Relaxed crystal structures

BAsO4 (I-4), relaxed in HSE06:
{"group": "I-4", "cell": {"a": 4.523, "c": 6.823}, "sites": [["As", "2a", 0, 0, 0], ["B", "2c", 0, 0.5, 0.25], ["O", "8g", 0.1506, 0.2744, 0.1325]]}

BAsO4 (C2221), relaxed in HSE06:
{"group": "C222_1", "cell": {"a": 6.499, "b": 6.49, "c": 6.449}, "sites": [["B", "4a", 0.3142, 0, 0], ["As", "4b", 0, 0.188, 0.25], ["O", "8c", 0.1949, 0.0288, 0.1894], ["O", "8c", 0.4465, 0.1809, 0.9669]]}

TiSiO4 (F-43m), relaxed in HSE06:
{"group": "F-43m", "cell": {"a": 7.87}, "sites": [["Ti", "4a", 0, 0, 0], ["Si", "4c", 0.25, 0.25, 0.25], ["O", "16e", 0.1313, 0.1313, 0.1313]]}
